Relaxed surfaces of MnTi5AlTaO16 (Cmm2)

Miller indices refer to the conventional cell with roughly a = 6.5 Å, b = 6.5 Å, c = 11.8 Å. A slab's termination, or an adsorbate's site, needn't be the most stable one. Unless it was free, the lattice is the bulk crystal's, which may come from another functional.

A (100) slab with H added as an adsorbate (6 Al, 1 H, 6 Mn, 96 O, 6 Ta and 30 Ti atoms, net moment 1 μB), relaxed in r2SCAN+U with the first 48 atoms held:
145
Lattice="11.828 0 0 0 12.9365 0 0 0 23.9591" pbc="T T F"
O 2.94 0 6.176
O 8.807 0.007 6.229
O 2.931 6.468 6.16
O 6.014 6.469 6.22
O 8.815 6.475 6.207
O 6.018 0 6.256
O 11.81 0.001 6.296
O 11.807 6.469 6.276
Ta 4.506 6.469 7.237
Ti 1.495 -0.001 7.313
Ta 4.507 0.001 7.27
O 1.489 2.026 7.256
O 4.445 2.037 7.273
O 7.397 1.991 7.333
O 10.296 2.001 7.261
Mn 11.799 3.229 7.316
O 1.488 4.442 7.255
O 4.444 4.433 7.268
O 7.396 4.477 7.317
O 10.299 4.461 7.252
Ti 1.476 6.468 7.299
O 1.488 8.495 7.255
O 4.444 8.505 7.266
O 7.396 8.461 7.32
O 10.299 8.472 7.262
Mn 11.799 9.7 7.317
O 1.489 10.911 7.256
O 4.444 10.901 7.275
O 7.398 10.947 7.33
O 10.296 10.932 7.251
Ti 10.397 12.935 7.449
Al 7.397 0.002 7.513
Al 7.395 6.47 7.475
Ti 10.408 6.467 7.455
Ti 2.9 3.236 7.566
Ti 5.994 3.233 7.581
Ti 8.88 3.237 7.646
Ti 2.9 9.703 7.566
Ti 5.994 9.705 7.582
Ti 8.88 9.703 7.646
O 2.979 6.47 8.738
O 5.924 6.469 8.729
O 8.817 6.468 8.728
O 2.974 0.001 8.755
O 5.925 0.001 8.762
O 8.825 -0.001 8.759
O 11.813 6.467 8.783
O 11.815 12.935 8.795
O 2.944 3.236 9.399
O 5.982 3.234 9.427
O 8.828 3.237 9.449
O 11.787 3.236 9.427
O 2.944 9.706 9.4
O 5.982 9.706 9.427
O 8.828 9.707 9.449
O 11.787 9.707 9.428
Ti 6.028 0.002 10.728
Mn 11.81 0.002 10.65
O 1.427 1.272 10.697
O 4.422 1.302 10.709
O 7.386 1.314 10.718
O 10.39 1.265 10.709
Ti 1.295 3.242 10.678
Ta 4.446 3.235 10.698
Al 7.44 3.233 10.699
Ti 10.378 3.245 10.699
O 1.426 5.203 10.691
O 4.422 5.171 10.695
O 7.384 5.159 10.7
O 10.378 5.208 10.7
Ti 2.883 6.471 10.698
Ti 6.015 6.471 10.699
Ti 8.868 6.469 10.694
Mn 11.803 6.471 10.696
O 1.426 7.739 10.687
O 10.376 7.732 10.696
O 4.422 7.769 10.692
O 7.387 7.781 10.698
Ti 1.295 9.699 10.679
Ta 4.446 9.705 10.698
Al 7.44 9.707 10.699
Ti 10.378 9.696 10.697
O 4.422 11.638 10.712
O 7.385 11.626 10.72
O 1.427 11.668 10.7
O 10.391 11.675 10.713
Ti 2.891 0.003 10.755
Ti 8.885 0.002 10.754
O 8.831 3.237 11.94
O 11.801 3.242 11.939
O 8.831 9.705 11.94
O 11.8 9.695 11.94
O 2.94 3.242 11.98
O 5.976 3.235 11.955
O 2.939 9.697 11.981
O 5.977 9.7 11.956
O 0 0.002 12.552
O 11.814 6.477 12.615
O 2.986 0.004 12.674
O 5.917 0.005 12.695
O 8.804 0.002 12.702
O 2.971 6.473 12.652
O 5.919 6.475 12.663
O 8.82 6.467 12.688
Ti 8.889 3.244 13.747
Ti 8.888 9.708 13.747
Ti 2.899 3.238 13.816
Ti 5.999 3.232 13.808
Ti 2.899 9.706 13.817
Ti 5.998 9.706 13.808
Al 7.392 6.471 13.933
Ti 10.395 6.475 13.929
Al 7.4 0.004 13.999
Mn 11.801 3.236 14.046
O 7.373 4.475 14.043
Mn 11.801 9.709 14.046
O 1.476 2.008 14.09
O 4.425 2.037 14.141
O 7.378 2.005 14.066
O 10.321 2.024 14.099
O 1.495 4.444 14.146
O 4.429 4.44 14.113
O 10.322 4.455 14.091
Ti 1.463 6.472 14.103
O 1.494 8.501 14.149
O 4.429 8.504 14.116
O 7.378 8.468 14.053
O 10.318 8.488 14.104
O 1.479 10.935 14.091
O 4.427 10.907 14.138
O 7.376 10.938 14.064
O 10.32 10.92 14.097
Ti 1.478 0.004 14.216
Ta 4.509 0.003 14.175
Ti 10.164 0.005 14.205
Ta 4.498 6.471 14.152
O 8.803 6.456 15.149
O 11.787 6.47 15.127
O 6 0.002 15.214
O 8.789 0.002 15.222
O 11.808 0.001 15.165
O 2.928 6.472 15.233
O 6.009 6.473 15.183
O 2.943 0.004 15.297
H 8.723 6.604 16.091

A (100) slab with H added as an adsorbate (6 Al, 1 H, 6 Mn, 96 O, 6 Ta and 30 Ti atoms, net moment 1 μB), relaxed in r2SCAN+U with the first 48 atoms held:
145
Lattice="11.828 0 0 0 12.9365 0 0 0 23.9591" pbc="T T F"
O 2.94 0 6.176
O 8.807 0.007 6.229
O 2.931 6.468 6.16
O 6.014 6.469 6.22
O 8.815 6.475 6.207
O 6.018 0 6.256
O 11.81 0.001 6.296
O 11.807 6.469 6.276
Ta 4.506 6.469 7.237
Ti 1.495 -0.001 7.313
Ta 4.507 0.001 7.27
O 1.489 2.026 7.256
O 4.445 2.037 7.273
O 7.397 1.991 7.333
O 10.296 2.001 7.261
Mn 11.799 3.229 7.316
O 1.488 4.442 7.255
O 4.444 4.433 7.268
O 7.396 4.477 7.317
O 10.299 4.461 7.252
Ti 1.476 6.468 7.299
O 1.488 8.495 7.255
O 4.444 8.505 7.266
O 7.396 8.461 7.32
O 10.299 8.472 7.262
Mn 11.799 9.7 7.317
O 1.489 10.911 7.256
O 4.444 10.901 7.275
O 7.398 10.947 7.33
O 10.296 10.932 7.251
Ti 10.397 12.935 7.449
Al 7.397 0.002 7.513
Al 7.395 6.47 7.475
Ti 10.408 6.467 7.455
Ti 2.9 3.236 7.566
Ti 5.994 3.233 7.581
Ti 8.88 3.237 7.646
Ti 2.9 9.703 7.566
Ti 5.994 9.705 7.582
Ti 8.88 9.703 7.646
O 2.979 6.47 8.738
O 5.924 6.469 8.729
O 8.817 6.468 8.728
O 2.974 0.001 8.755
O 5.925 0.001 8.762
O 8.825 -0.001 8.759
O 11.813 6.467 8.783
O 11.815 12.935 8.795
O 2.944 3.235 9.399
O 5.982 3.234 9.427
O 8.828 3.236 9.449
O 11.786 3.235 9.427
O 2.944 9.705 9.399
O 5.981 9.706 9.427
O 8.828 9.706 9.449
O 11.786 9.705 9.428
Mn 11.81 0.001 10.649
Ti 6.028 0.001 10.728
O 1.426 1.271 10.697
O 4.421 1.302 10.711
O 7.385 1.314 10.718
O 10.39 1.264 10.709
Ti 1.294 3.241 10.677
Ta 4.446 3.235 10.698
Al 7.439 3.233 10.699
Ti 10.377 3.244 10.698
O 1.425 5.201 10.689
O 4.421 5.171 10.694
O 7.384 5.158 10.699
O 10.376 5.208 10.699
Ti 2.881 6.47 10.697
Ti 6.014 6.469 10.7
Ti 8.868 6.47 10.693
Mn 11.802 6.469 10.695
O 1.425 7.738 10.688
O 10.376 7.731 10.697
O 4.422 7.768 10.694
O 7.385 7.781 10.698
Ti 1.294 9.698 10.678
Ta 4.446 9.705 10.698
Al 7.439 9.706 10.699
Ti 10.377 9.695 10.699
O 4.421 11.637 10.711
O 7.384 11.625 10.719
O 1.426 11.667 10.699
O 10.39 11.675 10.712
Ti 2.891 0.002 10.755
Ti 8.884 0.001 10.754
O 8.83 3.235 11.939
O 11.801 3.242 11.939
O 8.83 9.703 11.94
O 11.8 9.695 11.939
O 2.938 3.242 11.98
O 5.976 3.237 11.955
O 2.938 9.697 11.98
O 5.976 9.702 11.955
O 11.826 0 12.551
O 11.811 6.471 12.615
O 2.984 0.002 12.673
O 5.916 0.002 12.695
O 8.802 0.002 12.702
O 2.969 6.47 12.652
O 5.918 6.469 12.663
O 8.818 6.469 12.688
Ti 8.887 3.24 13.746
Ti 8.887 9.703 13.747
Ti 2.898 3.236 13.815
Ti 5.997 3.232 13.808
Ti 2.897 9.703 13.816
Ti 5.996 9.708 13.808
Al 7.391 6.471 13.933
Ti 10.394 6.471 13.928
Al 7.398 0.003 13.998
Mn 11.799 3.234 14.046
O 7.374 4.473 14.047
O 7.374 8.467 14.049
Mn 11.799 9.708 14.045
O 1.474 2.006 14.088
O 4.423 2.035 14.14
O 7.375 2.003 14.064
O 10.32 2.022 14.096
O 1.492 4.441 14.148
O 4.426 4.438 14.114
O 10.319 4.453 14.095
Ti 1.462 6.47 14.103
O 1.492 8.499 14.148
O 4.427 8.502 14.115
O 10.318 8.487 14.097
O 1.478 10.933 14.091
O 4.424 10.905 14.139
O 7.374 10.937 14.065
O 10.317 10.919 14.099
Ti 1.477 0.002 14.216
Ta 4.508 0.002 14.176
Ti 10.163 0.002 14.205
Ta 4.497 6.47 14.151
O 8.802 6.469 15.146
O 11.785 6.47 15.127
O 5.998 0.002 15.214
O 8.787 0.003 15.222
O 11.806 0.001 15.164
O 2.926 6.47 15.233
O 6.007 6.469 15.183
O 2.942 0.002 15.297
H 8.724 6.486 16.099

A (100) slab (6 Al, 6 Mn, 96 O, 6 Ta and 30 Ti atoms), relaxed in r2SCAN+U with the first 48 atoms held:
144
Lattice="11.828 0 0 0 12.9365 0 0 0 23.9591" pbc="T T F"
O 2.94 0 6.176
O 8.807 0.007 6.229
O 2.931 6.468 6.16
O 6.014 6.469 6.22
O 8.815 6.475 6.207
O 6.018 0 6.256
O 11.81 0.001 6.296
O 11.807 6.469 6.276
Ta 4.506 6.469 7.237
Ti 1.495 -0.001 7.313
Ta 4.507 0.001 7.27
O 1.489 2.026 7.256
O 4.445 2.037 7.273
O 7.397 1.991 7.333
O 10.296 2.001 7.261
Mn 11.799 3.229 7.316
O 1.488 4.442 7.255
O 4.444 4.433 7.268
O 7.396 4.477 7.317
O 10.299 4.461 7.252
Ti 1.476 6.468 7.299
O 1.488 8.495 7.255
O 4.444 8.505 7.266
O 7.396 8.461 7.32
O 10.299 8.472 7.262
Mn 11.799 9.7 7.317
O 1.489 10.911 7.256
O 4.444 10.901 7.275
O 7.398 10.947 7.33
O 10.296 10.932 7.251
Ti 10.397 12.935 7.449
Al 7.397 0.002 7.513
Al 7.395 6.47 7.475
Ti 10.408 6.467 7.455
Ti 2.9 3.236 7.566
Ti 5.994 3.233 7.581
Ti 8.88 3.237 7.646
Ti 2.9 9.703 7.566
Ti 5.994 9.705 7.582
Ti 8.88 9.703 7.646
O 2.979 6.47 8.738
O 5.924 6.469 8.729
O 8.817 6.468 8.728
O 2.974 0.001 8.755
O 5.925 0.001 8.762
O 8.825 -0.001 8.759
O 11.813 6.467 8.783
O 11.815 12.935 8.795
O 2.944 3.232 9.401
O 5.981 3.23 9.429
O 11.787 3.23 9.432
O 2.944 9.706 9.401
O 5.981 9.709 9.429
O 11.787 9.709 9.432
O 8.828 3.233 9.451
O 8.828 9.708 9.451
Ti 6.029 0.001 10.729
Mn 11.809 0.001 10.652
O 1.426 1.271 10.702
O 4.423 1.302 10.715
O 7.385 1.315 10.721
O 10.389 1.264 10.713
Ti 1.292 3.241 10.684
Ta 4.446 3.235 10.698
Al 7.44 3.234 10.702
Ti 10.376 3.25 10.7
O 1.427 5.2 10.686
O 4.421 5.169 10.69
O 7.381 5.155 10.693
O 10.38 5.205 10.692
Ti 2.882 6.47 10.693
Ti 6.018 6.469 10.694
Ti 8.87 6.469 10.698
Mn 11.804 6.469 10.693
O 1.426 7.739 10.686
O 10.38 7.733 10.691
O 4.421 7.77 10.69
O 7.381 7.783 10.692
Ti 1.292 9.697 10.684
Ta 4.446 9.704 10.698
Al 7.44 9.705 10.702
Ti 10.376 9.689 10.701
O 4.423 11.638 10.715
O 7.384 11.624 10.722
O 1.426 11.667 10.704
O 10.389 11.675 10.715
Ti 2.891 0.001 10.755
Ti 8.887 0.001 10.751
O 8.831 3.237 11.947
O 11.797 3.25 11.947
O 8.83 9.703 11.947
O 11.797 9.688 11.948
O 2.939 3.239 11.983
O 5.977 3.244 11.964
O 2.939 9.7 11.983
O 5.976 9.694 11.963
O 11.825 -0.001 12.553
O 2.971 6.47 12.642
O 11.812 6.468 12.603
O 2.984 0.002 12.676
O 5.921 0.002 12.697
O 8.802 0 12.705
O 5.917 6.47 12.653
O 8.815 6.469 12.652
Ti 2.896 3.228 13.817
Ti 8.882 3.225 13.755
Ti 5.994 3.252 13.815
Ti 2.895 9.711 13.818
Ti 5.992 9.686 13.815
Ti 8.88 9.714 13.755
Al 7.389 6.47 13.911
Ti 10.402 6.468 13.937
Al 7.399 0.001 13.997
O 1.466 2.009 14.093
O 4.434 2.037 14.138
O 7.37 2.015 14.072
O 10.326 2.028 14.098
Mn 11.796 3.245 14.061
O 1.494 4.438 14.144
O 4.424 4.436 14.112
O 7.393 4.492 14.065
O 10.287 4.472 14.14
Ti 1.472 6.468 14.089
Ta 4.496 6.469 14.147
O 7.392 8.447 14.063
O 1.493 8.499 14.143
O 4.424 8.502 14.114
O 10.288 8.464 14.132
Mn 11.794 9.691 14.061
O 1.469 10.928 14.097
O 4.433 10.902 14.137
O 7.37 10.924 14.072
O 10.322 10.908 14.104
Ti 1.477 0.001 14.215
Ta 4.513 0.001 14.176
Ti 10.167 0 14.203
O 11.806 6.469 15.111
O 6.004 0.001 15.214
O 8.79 0.002 15.217
O 11.807 0 15.163
O 2.926 6.469 15.226
O 6.003 6.469 15.164
O 8.81 6.474 15.176
O 2.944 0.001 15.293
